Relaxed point defects in Zn2SnO4 (P4122)

Each is one defect in a periodic cell, named by the atoms that it adds and removes. Nearby atoms may have rearranged, and its site needn't be the most stable one. Unless it was free, the lattice is the bulk crystal's, which may come from another functional.

One O vacancy (O63Sn16Zn32, charge +2), loosely relaxed in r2SCAN:
111
Lattice="6.1333 6.1333 -8.6156 6.1333 -6.1333 -8.6156 -6.1333 6.1333 -8.6156" pbc="T T T"
Zn 4.746 6.111 -23.69
O 4.561 3.203 -21.617
O 4.568 6.074 -21.593
O 7.716 3.211 -21.468
Sn 3.07 4.698 -21.542
Zn 6.125 4.75 -21.537
Zn 4.579 7.685 -20.467
O 2.935 4.55 -19.468
Sn 7.567 3.053 -19.419
O 6.198 4.56 -19.424
O 2.929 1.56 -19.314
O 6.183 1.571 -19.317
O 9.062 1.563 -19.31
O 2.936 7.71 -19.304
Zn 4.577 4.582 -18.31
O 7.681 0.083 -17.267
Sn 3.052 1.403 -17.259
O 1.587 2.912 -17.323
O 7.724 2.937 -17.336
O 1.581 6.187 -17.286
O 1.589 9.05 -17.312
O 4.581 0.072 -17.167
O 10.7 0.063 -17.168
Zn 6.13 1.417 -17.225
Sn 9.205 1.423 -17.236
Zn 0.003 7.496 -17.229
Sn 3.072 7.571 -17.24
O 4.543 2.949 -17.082
O 4.574 6.162 -17.098
Zn 1.53 4.565 -16.194
Zn 1.555 10.694 -16.144
O 3.119 1.503 -15.16
O 9.334 1.592 -15.167
O 3.178 7.739 -15.16
Zn 4.774 -0.038 -15.1
O -0.064 1.542 -15.139
O 6.066 1.674 -15.113
Sn -1.409 3.047 -15.064
Zn -1.356 6.134 -15.073
O -0.062 7.689 -15.14
Sn -1.431 9.194 -15.065
O 3.219 -1.573 -14.997
O 6.091 -1.567 -15.028
O 9.345 -1.581 -14.996
Sn 4.516 2.94 -15.031
O -0.035 4.553 -15.013
O 3.272 4.576 -14.987
Zn 4.569 6.249 -15.025
O -0.056 10.691 -15.018
Zn 1.49 1.527 -13.96
Zn 7.718 1.573 -13.985
Zn 1.53 7.707 -13.998
O 4.564 -2.921 -13.016
O 4.571 -0.038 -13.005
O -1.596 3.207 -13.005
O 4.618 3.258 -13.023
O -1.588 6.07 -12.982
O 4.584 6.059 -13.004
Sn 3.074 -1.429 -12.928
Zn 6.144 -1.37 -12.926
O 1.564 -0.073 -12.852
O 7.706 -0.051 -12.878
O 7.645 3.248 -12.852
Sn 3.046 4.715 -12.887
Zn -0.012 4.766 -12.918
O 1.565 6.084 -12.869
O 7.715 -2.932 -12.848
O 1.609 3.201 -12.841
Zn 6.082 4.766 -12.724
Zn -1.552 7.691 -11.856
Zn 4.587 1.527 -11.815
O -3.215 4.562 -10.86
Sn 7.576 -3.073 -10.784
O 2.933 -1.584 -10.85
O 6.211 -1.566 -10.838
Zn 1.368 0.005 -10.791
Zn 7.53 -0.005 -10.778
Sn 1.423 3.064 -10.765
Sn 7.575 3.061 -10.754
O 0.057 4.568 -10.834
O 2.931 4.559 -10.84
O 6.198 -4.578 -10.722
O 0.055 1.562 -10.706
O 2.937 1.596 -10.693
O 6.203 1.56 -10.712
O 6.192 4.563 -10.747
Zn 1.355 6.135 -10.745
Zn 4.612 -1.563 -9.727
Zn -1.557 4.575 -9.698
Zn 4.557 4.572 -9.642
O 1.58 0.087 -8.69
O 1.571 2.931 -8.698
O -4.571 6.172 -8.673
Zn 6.134 -4.77 -8.619
O 4.537 0.041 -8.564
Zn -0.006 1.375 -8.609
Sn 3.083 1.477 -8.624
O 4.533 -3.187 -8.525
O -1.569 2.921 -8.534
O 4.574 2.925 -8.523
Zn 2.097 -1.543 -7.904
Zn 1.578 4.583 -7.542
O 3.202 1.576 -6.553
O -0.094 1.514 -6.505
Sn -1.425 3.079 -6.469
O 3.243 -1.579 -6.382
Zn 1.557 1.562 -5.399
Sn 3.047 -1.435 -4.313
O 1.502 -0.103 -4.313
Zn -1.555 1.592 -3.223
Zn 1.392 -0.002 -2.142

One O vacancy (O63Sn16Zn32, charge +1, atomic moments summing to 0.7 μB), loosely relaxed in r2SCAN:
111
Lattice="6.1333 6.1333 -8.6156 6.1333 -6.1333 -8.6156 -6.1333 6.1333 -8.6156" pbc="T T T"
Zn 4.765 6.121 -23.69
O 4.561 3.198 -21.618
O 4.569 6.071 -21.594
O 7.718 3.209 -21.468
Sn 3.072 4.691 -21.542
Zn 6.137 4.763 -21.543
Zn 4.573 7.683 -20.464
O 2.933 4.55 -19.473
Sn 7.566 3.05 -19.416
O 6.206 4.567 -19.442
O 2.922 1.559 -19.297
O 6.19 1.56 -19.33
O 9.068 1.57 -19.308
O 2.929 7.709 -19.301
Zn 4.582 4.575 -18.321
O 1.586 0.068 -17.263
O 7.699 0.064 -17.282
O 1.579 2.926 -17.321
O 7.722 2.923 -17.336
O 1.567 6.192 -17.291
O 1.586 9.057 -17.31
O 4.57 0.062 -17.165
O 10.709 0.058 -17.173
Zn 0.009 1.368 -17.231
Sn 3.08 1.448 -17.215
Zn 6.13 1.378 -17.233
Sn 9.211 1.42 -17.238
O 4.57 2.934 -17.166
Sn 3.068 7.568 -17.234
O 4.563 6.168 -17.129
Zn 1.536 4.573 -16.171
O 9.349 1.578 -15.167
O 3.188 7.725 -15.158
Zn 4.77 0.016 -15.074
O -0.04 1.552 -15.133
O 3.252 1.647 -15.144
O 6.103 1.592 -15.137
Sn -1.407 3.044 -15.064
Sn 4.752 3.137 -15.086
Zn -1.373 6.133 -15.071
O -0.066 7.688 -15.136
Sn -1.433 9.195 -15.068
O 3.221 -1.566 -14.995
O 6.08 -1.568 -15.022
O 9.345 -1.581 -14.995
O -0.059 4.563 -15.013
O 3.184 4.6 -14.982
Zn 4.601 6.186 -15.035
O -0.054 10.691 -15.02
Zn 1.582 1.559 -14.008
Zn 7.713 1.552 -13.998
Zn 1.539 7.695 -13.998
O 4.561 -2.93 -13.014
O 4.575 -0.052 -12.979
O -1.603 3.201 -13.005
O 4.571 3.24 -12.978
O -1.603 6.067 -12.979
O 4.562 6.057 -12.988
Sn 3.077 -1.432 -12.929
Zn 6.142 -1.375 -12.925
O 1.58 -0.056 -12.88
O 7.71 -0.062 -12.872
Sn 3.033 4.692 -12.908
Zn -0.025 4.763 -12.912
O 1.551 6.078 -12.861
O 7.716 -2.939 -12.845
O 1.569 3.198 -12.83
O 7.658 3.221 -12.845
Zn 6.068 4.741 -12.77
Zn 4.575 1.552 -11.837
Zn -1.565 7.685 -11.843
O 2.928 -1.584 -10.853
O -3.22 4.556 -10.859
Sn 7.573 -3.073 -10.778
O 6.202 -1.572 -10.833
Zn 1.375 0.01 -10.802
Zn 7.52 -0.008 -10.776
Sn 1.413 3.062 -10.759
Sn 7.565 3.058 -10.756
O 0.044 4.564 -10.825
O 2.912 4.555 -10.843
O 6.195 4.57 -10.76
Zn 1.364 6.127 -10.756
O 6.201 -4.581 -10.718
O 0.048 1.556 -10.703
O 2.922 1.584 -10.688
O 6.193 1.558 -10.709
Zn 4.598 -1.563 -9.716
Zn -1.57 4.583 -9.689
Zn 4.55 4.571 -9.669
O 1.57 0.077 -8.683
O 1.563 2.927 -8.691
O 4.536 0.046 -8.561
Zn -0.012 1.369 -8.606
Zn 6.131 1.364 -8.614
Sn 3.072 1.468 -8.623
O 4.54 -3.193 -8.524
O -1.575 2.922 -8.535
O 4.563 2.926 -8.526
Zn 1.955 -1.558 -7.816
Zn -4.569 4.573 -7.53
Zn 1.565 4.582 -7.532
O 3.197 1.574 -6.551
O -0.098 1.513 -6.506
Sn -1.43 3.074 -6.47
O 3.223 -1.591 -6.382
Zn 1.547 1.551 -5.393
Sn 3.036 -1.446 -4.314
O 1.5 -0.109 -4.304
Zn -1.55 1.571 -3.227
Zn 1.402 -0.003 -2.129

One Zn vacancy (O64Sn16Zn31, charge -2), loosely relaxed in r2SCAN:
111
Lattice="6.1333 6.1333 -8.6156 6.1333 -6.1333 -8.6156 -6.1333 6.1333 -8.6156" pbc="T T T"
Zn 4.915 6.157 -23.833
O 4.556 3.199 -21.618
O 4.572 6.058 -21.605
O 7.714 3.201 -21.455
Zn 6.127 4.765 -21.54
O 2.921 4.569 -19.479
O 6.186 1.569 -19.354
Sn 7.563 3.062 -19.381
O 6.184 4.564 -19.433
O 2.915 1.589 -19.292
O 9.051 1.578 -19.33
O 2.948 7.703 -19.314
Zn 4.544 4.543 -18.304
O 7.698 0.094 -17.298
Sn 9.285 1.433 -17.259
O 7.7 2.914 -17.331
O 1.681 3.027 -17.325
O 1.571 6.207 -17.282
O 1.574 9.04 -17.328
O 10.608 -0.052 -17.155
O 4.567 0.095 -17.169
Sn 2.977 1.43 -17.212
Zn 6.132 1.396 -17.234
O 4.565 6.19 -17.182
Sn 3.072 7.572 -17.243
O 4.563 2.913 -17.138
Zn 7.722 4.542 -16.164
Zn 1.558 4.577 -16.157
Zn 1.56 10.705 -16.163
O 9.35 1.587 -15.178
O 3.203 7.717 -15.17
Zn 4.76 0.009 -15.094
O 3.215 1.579 -15.14
O 6.079 1.57 -15.114
Sn -1.387 3.045 -15.122
Sn 4.705 3.064 -15.086
Zn -1.4 6.117 -15.078
Zn 4.757 6.126 -15.083
O -0.075 7.689 -15.125
Sn -1.452 9.194 -15.067
O 3.212 -1.579 -14.993
O -0.051 4.591 -15.021
O 3.213 4.561 -14.991
O 6.082 4.565 -15.035
O -0.037 10.653 -15.009
O -0.058 1.574 -14.939
Zn 1.58 1.564 -13.978
Zn 7.731 1.565 -14.033
Zn 1.548 7.692 -14.004
O 4.55 -2.917 -13.031
O 4.568 -0.061 -12.979
O -1.575 3.234 -13.015
O 4.552 3.2 -13.012
O -1.572 6.087 -12.967
O 4.553 6.066 -12.999
Sn 3.07 -1.44 -12.928
Zn 6.148 -1.377 -12.927
Sn 9.202 -1.431 -12.931
O 1.58 -0.068 -12.855
O 7.705 -0.046 -12.885
O 7.709 3.199 -12.85
Sn 3.065 4.694 -12.926
Zn -0.015 4.756 -12.924
Zn 6.138 4.766 -12.926
O 1.564 6.072 -12.874
O 7.706 -2.899 -12.837
O 1.583 3.217 -12.822
Zn -1.543 1.565 -11.91
Zn 4.553 7.697 -11.875
Zn 4.587 1.557 -11.847
Zn -1.599 7.698 -11.82
O 2.919 -1.572 -10.862
O -3.196 4.526 -10.863
O 2.918 4.554 -10.861
O 6.182 -1.543 -10.831
Zn 1.375 -0.007 -10.769
Zn 7.532 -0.017 -10.774
Sn 1.427 3.073 -10.762
Sn 7.583 3.062 -10.786
O 6.17 4.522 -10.844
O 0.05 4.572 -10.811
Zn 1.373 6.142 -10.759
Sn 7.519 -3.088 -10.73
O 0.06 1.565 -10.722
O 2.93 1.583 -10.682
O 6.208 1.555 -10.725
Zn 4.573 -1.559 -9.695
Zn -1.589 4.619 -9.68
Zn 4.572 4.572 -9.691
O 1.567 0.056 -8.671
O 1.575 2.931 -8.699
O -4.478 6.081 -8.697
O 4.561 0.072 -8.571
Zn -0.001 1.368 -8.617
Sn 3.061 1.438 -8.608
Zn 6.132 1.377 -8.617
O 4.453 -3.108 -8.525
O -1.576 2.932 -8.538
O 4.559 2.907 -8.526
Zn 1.588 4.618 -7.557
O -0.062 1.567 -6.515
O 3.183 1.569 -6.537
Sn -1.429 3.075 -6.474
O 3.213 -1.566 -6.374
O 3.194 4.524 -6.374
O -0.051 4.572 -6.426
Zn 1.539 1.566 -5.326
Sn 3.063 -1.431 -4.308
O 1.56 -0.075 -4.249
O 0.057 1.574 -2.298
Zn 1.221 0.026 -2.021

One Zn vacancy (O64Sn16Zn31, charge -1, atomic moments summing to 0.9 μB), loosely relaxed in r2SCAN:
111
Lattice="6.1333 6.1333 -8.6156 6.1333 -6.1333 -8.6156 -6.1333 6.1333 -8.6156" pbc="T T T"
Zn 4.896 6.164 -23.806
O 4.554 3.203 -21.619
O 4.573 6.064 -21.617
O 7.713 3.2 -21.461
Zn 6.127 4.766 -21.543
O 2.92 4.565 -19.483
Sn 7.559 3.065 -19.393
O 6.183 4.563 -19.44
O 2.911 1.586 -19.285
O 6.187 1.565 -19.342
O 9.055 1.578 -19.321
O 2.949 7.702 -19.317
Zn 4.55 4.557 -18.314
O 7.704 0.1 -17.284
Sn 9.274 1.469 -17.258
O 7.684 2.91 -17.326
O 1.675 3.027 -17.329
O 1.571 6.206 -17.286
O 1.576 9.039 -17.328
O 4.562 0.1 -17.184
Zn 6.133 1.41 -17.234
Sn 2.99 1.469 -17.211
O 4.567 6.186 -17.181
Sn 3.075 7.566 -17.244
O 4.581 2.91 -17.143
Zn 1.559 4.585 -16.156
Zn 1.56 10.675 -16.151
O 9.355 1.585 -15.185
O 3.204 7.715 -15.171
Zn 4.751 0.01 -15.082
O 3.211 1.577 -15.149
O 6.078 1.566 -15.127
Sn -1.382 3.052 -15.115
Sn 4.705 3.066 -15.075
Zn -1.4 6.12 -15.076
Zn 4.756 6.126 -15.084
O -0.074 7.691 -15.127
Sn -1.451 9.191 -15.068
O 3.21 -1.576 -14.998
O 6.07 -1.556 -15.043
O -0.055 1.567 -14.967
O -0.048 4.59 -15.021
O 3.215 4.555 -14.994
O 6.082 4.563 -15.029
O -0.046 10.666 -15.022
Zn 1.575 1.56 -13.973
Zn 7.728 1.564 -14.031
Zn 1.55 7.688 -14.009
O 4.548 -2.918 -13.03
O 4.566 -0.06 -12.979
O -1.574 3.232 -13.017
O 4.553 3.199 -13.007
O -1.571 6.087 -12.965
O 4.554 6.062 -12.996
Sn 3.069 -1.438 -12.925
Zn 6.144 -1.374 -12.927
Sn 9.198 -1.427 -12.935
O 1.577 -0.07 -12.857
O 7.703 -0.046 -12.888
O 7.711 3.203 -12.85
Sn -3.066 4.706 -12.918
Sn 3.063 4.694 -12.928
Zn -0.012 4.759 -12.923
Zn 6.138 4.766 -12.924
O 1.567 6.074 -12.874
O 7.705 -2.901 -12.835
O 1.583 3.215 -12.823
Zn -1.54 1.566 -11.905
Zn 4.557 7.694 -11.882
Zn 4.583 1.553 -11.842
Zn -1.596 7.698 -11.824
O 2.917 -1.579 -10.859
O -3.197 4.53 -10.856
O 2.922 4.557 -10.855
O 6.181 -1.544 -10.831
Zn 1.376 -0.007 -10.769
Zn 7.532 -0.014 -10.776
Sn 1.428 3.068 -10.763
Sn 7.583 3.057 -10.785
O 6.179 4.532 -10.83
O 0.062 4.576 -10.809
Zn 1.381 6.143 -10.771
Sn 7.515 -3.081 -10.737
O 0.06 1.564 -10.721
O 2.928 1.582 -10.682
O 6.207 1.557 -10.724
Zn 4.573 -1.55 -9.695
Zn 4.573 4.541 -9.703
Zn -1.573 4.599 -9.693
O 1.565 0.052 -8.671
O 1.576 2.933 -8.698
O -4.456 6.07 -8.698
O 4.561 0.072 -8.566
Zn 0 1.366 -8.617
Sn 3.057 1.433 -8.609
Zn 6.133 1.373 -8.617
O 4.457 -3.107 -8.523
O -1.577 2.932 -8.539
O 4.556 2.906 -8.525
O 4.454 6.069 -8.539
Zn 1.583 -1.578 -7.538
Zn 1.572 4.6 -7.543
O -0.061 1.565 -6.516
O 3.183 1.569 -6.535
Sn -1.429 3.068 -6.474
O 3.212 -1.57 -6.37
O 3.196 4.53 -6.38
Zn 1.537 1.566 -5.332
O 1.559 -0.069 -4.236
O 0.053 1.567 -2.27
Zn 1.237 0.031 -2.047

One Sn vacancy (O64Sn15Zn32, charge -4), loosely relaxed in r2SCAN:
111
Lattice="6.1333 6.1333 -8.6156 6.1333 -6.1333 -8.6156 -6.1333 6.1333 -8.6156" pbc="T T T"
Zn 4.758 6.139 -23.719
O 6.059 4.555 -23.606
O 4.554 3.22 -21.637
O 4.556 6.074 -21.6
Zn 6.132 4.763 -21.541
O 7.717 3.2 -21.449
Zn 4.569 7.693 -20.476
O 2.949 4.595 -19.472
O 6.218 4.592 -19.469
O 6.216 1.573 -19.409
Sn 7.575 3.073 -19.375
O 9.073 1.587 -19.316
Sn 1.513 3.011 -19.287
O 2.933 7.7 -19.304
Zn 4.584 4.552 -18.307
O 7.706 0.094 -17.318
Zn 5.858 1.379 -17.345
O 7.759 2.969 -17.339
O 1.355 3.057 -17.298
O 1.557 6.207 -17.279
O 1.572 9.017 -17.326
O 10.693 0.093 -17.152
Sn 9.199 1.458 -17.237
O 4.778 3.056 -17.172
O 4.578 6.205 -17.19
Sn 3.07 7.555 -17.234
Zn 0.276 1.379 -17.125
Zn 1.549 4.553 -16.162
Zn 7.626 4.55 -16.147
Zn 4.548 0.053 -15.241
O 9.332 1.587 -15.157
Sn 4.623 3.009 -15.184
O 3.203 7.699 -15.164
O -0.081 1.574 -15.061
O 6.063 1.553 -15.137
Sn -1.438 3.076 -15.092
Zn -1.395 6.144 -15.073
Zn 4.767 6.107 -15.083
O -0.069 7.711 -15.124
Sn -1.453 9.212 -15.074
O 6.068 -1.588 -14.973
O 9.311 -1.574 -15.004
O 3.256 1.559 -14.951
O -0.082 4.593 -14.999
O 3.186 4.593 -14.997
O 6.047 4.553 -14.995
Zn 1.608 1.561 -14.038
Zn 7.635 1.553 -14.041
Zn 1.567 7.692 -13.994
O 4.532 -2.958 -13.009
O -1.582 3.2 -13.019
O 4.571 3.241 -13.016
O -1.569 6.066 -12.993
O 4.553 6.095 -12.983
Sn 3.078 -1.44 -12.914
Zn 6.142 -1.382 -12.924
Sn 9.183 -1.439 -12.92
O 1.57 -0.069 -12.86
O 4.577 -0.098 -12.938
O 7.716 -0.038 -12.87
Sn 3.085 4.693 -12.933
Zn 0.002 4.764 -12.925
Zn 6.126 4.751 -12.926
O 1.58 6.074 -12.87
O 7.697 -2.891 -12.839
O 1.58 3.219 -12.832
O 7.736 3.175 -12.847
Zn 4.583 1.574 -11.931
Zn -1.606 7.696 -11.813
O 6.22 -1.581 -10.857
O -3.173 4.492 -10.887
O 6.199 4.546 -10.879
O 0.077 4.555 -10.862
O -3.256 7.693 -10.902
O 2.947 -1.571 -10.845
Zn 1.397 0.009 -10.779
Zn 7.501 -0.027 -10.771
Sn 1.455 3.079 -10.779
Sn 7.563 3.065 -10.783
O 2.957 4.559 -10.849
Zn 1.38 6.14 -10.751
O 6.209 -4.578 -10.716
O 0.072 1.577 -10.729
O 2.941 1.586 -10.689
O 6.185 1.557 -10.733
Zn -4.548 6.186 -10.613
Zn 4.641 -1.582 -9.704
Zn -1.569 4.584 -9.698
Zn 4.657 4.655 -9.688
O 1.568 0.073 -8.667
O 1.577 2.946 -8.706
O -4.751 5.984 -8.713
O 4.566 0.075 -8.569
Zn -0.001 1.39 -8.614
Sn 3.067 1.45 -8.62
Zn 6.135 1.392 -8.623
O 4.51 -3.166 -8.514
O -1.568 2.885 -8.53
O 4.557 2.945 -8.531
O -1.382 5.985 -8.525
Zn -4.564 4.584 -7.538
Zn 1.475 4.656 -7.549
O 3.194 1.586 -6.551
O -0.049 1.557 -6.505
Sn -1.428 3.063 -6.458
O 3.188 -1.57 -6.394
O -2.958 4.491 -6.351
Zn 1.552 1.575 -5.307
Sn 3.056 -1.44 -4.325
O 1.558 -0.097 -4.3
Zn -1.496 1.554 -3.198

One Sn vacancy (O64Sn15Zn32, charge -3, atomic moments summing to 0.9 μB), loosely relaxed in r2SCAN:
111
Lattice="6.1333 6.1333 -8.6156 6.1333 -6.1333 -8.6156 -6.1333 6.1333 -8.6156" pbc="T T T"
Zn 4.753 6.143 -23.71
O 6.066 4.561 -23.629
O 4.561 3.226 -21.642
O 4.56 6.074 -21.603
Zn 6.134 4.763 -21.541
O 7.717 3.196 -21.448
Zn 4.57 7.688 -20.474
O 2.952 4.603 -19.474
O 6.216 4.585 -19.468
O 6.206 1.564 -19.389
Sn 7.574 3.067 -19.373
O 9.075 1.574 -19.31
Sn 1.526 3.023 -19.285
O 2.931 7.709 -19.304
Zn 4.588 4.556 -18.303
O 7.673 0.091 -17.303
Zn 5.869 1.401 -17.33
O 7.75 2.951 -17.335
O 1.368 3.053 -17.298
O 1.555 6.212 -17.283
O 1.575 9.033 -17.328
O 10.729 0.092 -17.165
Sn 9.2 1.448 -17.236
O 4.765 3.052 -17.171
O 4.578 6.21 -17.185
Sn 3.068 7.554 -17.234
Zn 0.264 1.401 -17.14
Zn 1.545 4.557 -16.165
Zn 7.626 4.544 -16.15
Zn 1.57 10.679 -16.135
Zn 4.556 0.065 -15.18
O 6.05 1.546 -15.161
O 9.33 1.574 -15.162
Sn 4.608 3.021 -15.183
O 3.204 7.708 -15.166
O -0.071 1.564 -15.081
Sn -1.439 3.068 -15.096
Zn -1.39 6.138 -15.077
Zn 4.771 6.11 -15.08
O -0.066 7.711 -15.128
Sn -1.449 9.21 -15.077
O 6.045 -1.555 -15.016
O 9.32 -1.569 -15.009
O 3.249 1.56 -14.961
O 6.045 4.548 -14.995
O -0.082 4.586 -14.999
O 3.182 4.603 -14.995
Zn 1.606 1.565 -14.028
Zn 7.628 1.551 -14.049
Zn 1.566 7.688 -13.996
O 4.544 -2.954 -13.006
O -1.582 3.196 -13.021
O 4.575 3.245 -13.01
O -1.57 6.063 -12.993
O 4.558 6.095 -12.974
Sn 3.08 -1.445 -12.903
Zn 6.145 -1.385 -12.927
Sn 9.183 -1.436 -12.92
O 1.571 -0.071 -12.861
O 4.578 -0.097 -12.943
O 7.712 -0.038 -12.878
Sn 3.086 4.697 -12.933
Zn 6.123 4.747 -12.923
Zn 0 4.763 -12.924
O 1.576 6.074 -12.866
O 7.694 -2.887 -12.843
O 1.574 3.226 -12.828
O 7.724 3.179 -12.849
Zn 4.578 1.575 -11.925
Zn -1.605 7.699 -11.825
O 6.221 -1.585 -10.857
O -3.177 4.505 -10.887
O -3.249 7.693 -10.894
O 2.946 -1.579 -10.84
Zn 1.393 0.004 -10.776
Zn 7.497 -0.024 -10.773
Sn 1.452 3.076 -10.776
Sn 7.563 3.065 -10.79
O 0.069 4.56 -10.839
O 2.95 4.564 -10.844
O 6.226 4.579 -10.834
Zn 1.384 6.143 -10.759
O 6.219 -4.588 -10.692
O 0.068 1.576 -10.725
O 2.939 1.585 -10.689
O 6.183 1.565 -10.732
Zn -4.556 6.198 -10.675
Zn 4.641 -1.588 -9.703
Zn -1.571 4.545 -9.72
Zn 4.63 4.629 -9.695
O 1.566 0.065 -8.668
O 1.58 2.939 -8.704
O -4.639 6.017 -8.694
O 4.569 0.066 -8.569
Zn 0.002 1.383 -8.613
Sn 3.067 1.437 -8.619
Zn 6.132 1.386 -8.624
O 4.519 -3.182 -8.519
O -1.573 2.899 -8.528
O 4.555 2.94 -8.534
O -1.497 6.017 -8.544
Zn 1.507 4.627 -7.542
O -0.047 1.565 -6.505
O 3.197 1.585 -6.549
O 3.189 -1.579 -6.398
Sn -1.427 3.064 -6.45
O -2.955 4.505 -6.352
Zn 1.556 1.576 -5.312
Sn 3.055 -1.446 -4.336
O 1.557 -0.097 -4.295
Zn -1.49 1.553 -3.191

One interstitial O atom (O65Sn16Zn32, charge -2), loosely relaxed in r2SCAN:
113
Lattice="6.1333 6.1333 -8.6156 6.1333 -6.1333 -8.6156 -6.1333 6.1333 -8.6156" pbc="T T T"
O 6.062 4.63 -23.664
Zn 4.726 6.225 -23.652
O 4.561 3.23 -21.65
O 4.565 6.075 -21.577
O 7.698 3.192 -21.47
Zn 6.13 4.775 -21.545
O 2.962 4.6 -19.512
O 6.163 4.558 -19.46
Sn 7.52 3.038 -19.392
O 2.928 1.516 -19.343
O 9.052 1.571 -19.275
O 2.945 7.726 -19.295
Zn 4.547 4.494 -18.282
O 7.368 2.777 -17.372
O 2.124 3.11 -17.431
O 1.563 0.114 -17.256
Zn 6.094 1.262 -17.276
Sn 3.145 1.408 -17.261
O 1.56 6.195 -17.295
O 1.599 9.066 -17.293
O 4.569 -0.03 -17.17
O 10.671 0.196 -17.19
Zn 0.02 1.417 -17.18
Sn 9.065 1.482 -17.169
O 4.688 2.84 -17.151
O 4.575 6.155 -17.184
Zn 0.014 7.511 -17.213
Sn 3.076 7.531 -17.229
Zn 1.373 4.489 -16.224
Sn -1.376 3.217 -15.251
O 3.241 1.539 -15.167
O 3.209 7.674 -15.16
O 6.087 1.5 -15.072
O 9.356 1.575 -15.115
Sn 4.754 3.039 -15.103
Zn 4.798 6.069 -15.093
O -0.051 7.761 -15.124
Sn -1.428 9.255 -15.097
O 9.332 -1.549 -15.002
Zn 4.754 -0.02 -15.04
O -0.087 1.588 -15.035
O 3.246 4.522 -15
O 6.148 4.525 -15.05
Zn -1.387 6.209 -14.985
O -0.026 4.726 -14.821
Zn 1.571 1.555 -14.015
Zn 7.721 1.579 -13.978
Zn 1.559 7.663 -13.99
O 4.544 -2.971 -13.009
O 4.564 -0.09 -12.964
O -1.573 3.213 -13.041
O 4.596 3.188 -13.013
O 4.597 6.055 -12.965
Sn 3.068 -1.464 -12.908
Zn 6.147 -1.403 -12.928
Sn 9.198 -1.429 -12.931
O 1.58 -0.072 -12.882
O 7.703 -0.055 -12.882
Sn -3.038 4.692 -12.878
Sn 3.091 4.672 -12.948
Zn 6.168 4.735 -12.948
Zn -0.008 4.752 -12.853
O -1.567 6.094 -12.897
O 7.733 -2.944 -12.828
O 1.63 3.174 -12.823
O 7.715 3.209 -12.797
O 1.625 6.069 -12.846
Zn 4.592 1.544 -11.858
Zn -1.537 1.593 -11.891
Zn -1.581 7.729 -11.866
Zn 4.574 7.669 -11.811
O 2.904 -1.608 -10.867
O 6.212 -1.539 -10.896
O 2.955 4.54 -10.857
Zn 1.392 -0.039 -10.766
Zn 7.52 0.014 -10.783
Sn 1.472 3.037 -10.772
O -3.192 4.543 -10.81
O 0.089 4.53 -10.802
O 6.205 4.591 -10.784
Zn 1.423 6.119 -10.786
O 0.057 7.627 -10.822
O 6.214 -4.541 -10.71
Sn 7.591 -3.032 -10.724
O 0.079 1.549 -10.722
O 2.957 1.556 -10.68
O 6.198 1.581 -10.707
Sn 7.569 3.078 -10.738
Zn -1.536 4.502 -9.694
Zn 4.573 4.661 -9.67
Zn 4.676 -1.648 -9.577
O 1.595 0.026 -8.673
O 1.584 2.892 -8.701
O 1.563 6.115 -8.672
Zn 0.019 1.317 -8.617
Sn 3.084 1.414 -8.608
O 4.602 0.098 -8.527
O -1.559 2.879 -8.522
O 4.542 2.978 -8.539
O 5.903 -2.77 -8.389
O 3.53 -2.739 -8.358
Zn 1.729 -1.698 -7.632
Zn 1.555 4.523 -7.529
Zn -4.568 4.597 -7.534
O -0.045 1.533 -6.508
O 3.208 1.63 -6.539
Sn -1.438 3.02 -6.453
O -2.923 4.525 -6.371
O -0.063 4.521 -6.398
O 3.223 -1.427 -6.274
Zn 1.574 1.531 -5.355
O 1.569 -0.073 -4.22
Zn 1.378 0.032 -2.16
